Relaxed structures: R-3m RbLuO2(0001) on R-3m RbTmO2(0001)

2 cells of RbLuO2(0001) on 2 of RbTmO2(0001), with [11-20] along [11-20]; the film is strained by +1.1% and +1.1% in the plane and −0.5% along its normal. The learned potential PET-MAD placed the film on the substrate, for up to three pairs of terminations. DFT then relaxed up to 6 Å on each side of the interface, with the rest of the substrate held and the rest of the film rigid, and the same atoms of each slab alone.

The interface (6 Lu, 24 O, 12 Rb and 6 Tm atoms), relaxed in r2SCAN+rVV10:
48
Lattice="-1.7016 2.9473 0 -5.1049 -2.9473 0 0 0 51.84" pbc="T T F"
Rb -3.53 -0.075 6.734
O -1.765 -1.016 8.583
O -5.065 -0.956 8.688
Tm -1.697 0.988 9.694
Tm -3.416 -1.97 9.842
O -0.038 -0.019 10.933
O -3.381 0.017 10.986
Rb -5.105 -0.982 13.038
Rb -1.702 -0.982 13.038
O -3.403 -1.965 15.145
O -1.702 0.982 15.145
Tm -3.403 0 16.268
Tm 0 0 16.268
O -5.105 -0.982 17.391
O -1.702 -0.982 17.391
Rb -3.403 -1.965 19.498
Rb -1.702 0.982 19.498
O -5.105 -2.944 21.616
O -3.403 0.003 21.616
Tm -5.105 -0.979 22.739
Tm -1.701 -0.979 22.739
O -3.403 -1.961 23.863
O -1.702 0.986 23.863
Rb -5.103 -2.943 25.968
Rb -3.403 0.006 25.969
O -3.403 -1.957 28.077
O -1.701 0.99 28.077
Lu -5.104 -0.975 29.174
Lu -1.701 -0.975 29.174
O -5.104 -2.94 30.271
O -3.403 0.008 30.271
Rb -3.402 -1.956 32.379
Rb -1.7 0.991 32.379
O -5.103 -0.973 34.487
O -1.7 -0.973 34.487
Lu -5.103 -2.938 35.585
Lu -3.401 0.01 35.585
O -3.401 -1.956 36.684
O -1.7 0.992 36.684
Rb -5.104 -0.974 38.791
Rb -1.7 -0.974 38.791
O -5.079 -2.926 40.838
O -3.42 -0.002 40.875
Lu -1.708 0.987 41.951
Lu -3.382 -1.946 42.053
O -1.656 -0.948 43.042
O -5.153 -1.002 43.123
Rb -0.077 -0.04 44.995

The slab of R-3m RbTmO2(0001) alone (12 O, 6 Rb and 6 Tm atoms), relaxed in r2SCAN+rVV10:
24
Lattice="-1.7016 2.9473 0 -5.1049 -2.9473 0 0 0 33.6" pbc="T T F"
Rb -3.53 -0.075 7.266
O -1.765 -1.016 9.114
O -5.065 -0.956 9.219
Tm -1.697 0.988 10.225
Tm -3.416 -1.97 10.373
O -3.381 0.017 11.517
O -0.038 -0.019 11.464
Rb -5.105 -0.982 13.569
Rb -1.702 -0.982 13.569
O -3.403 -1.965 15.676
O -1.702 0.982 15.676
Tm -3.403 0 16.799
Tm 0 0 16.799
O -5.105 -0.982 17.922
O -1.702 -0.982 17.922
Rb -3.403 -1.965 20.029
Rb -1.702 0.982 20.029
O -3.429 -0.015 22.109
O -5.073 -2.929 22.159
Tm -1.69 -0.976 23.19
Tm -5.121 -0.992 23.325
O -1.747 0.956 24.313
O -3.342 -1.93 24.418
Rb -3.291 0.064 26.194

The strained slab of R-3m RbLuO2(0001) alone (6 Lu, 12 O and 6 Rb atoms), relaxed in r2SCAN+rVV10:
24
Lattice="-1.7016 2.9473 0 -5.1049 -2.9473 0 0 0 32" pbc="T T F"
Rb -5.01 -2.875 6.677
O -1.65 1.032 8.459
O -3.452 -1.973 8.559
Lu -1.725 -0.975 9.53
Lu -5.097 -0.958 9.65
O -3.379 0.034 10.666
O -0.029 0.003 10.713
Rb -3.406 -1.946 12.796
Rb -1.705 1.001 12.796
O -5.108 -0.962 14.904
O -1.704 -0.963 14.904
Lu -5.107 -2.928 16.003
Lu -3.406 0.02 16.003
O -3.406 -1.946 17.102
O -1.704 1.002 17.102
Rb -5.108 -0.964 19.208
Rb -1.705 -0.964 19.208
O -5.084 -2.916 21.255
O -3.425 0.008 21.293
Lu -1.712 0.997 22.368
Lu -3.386 -1.936 22.47
O -5.157 -0.993 23.54
O -1.661 -0.938 23.459
Rb -0.081 -0.03 25.412
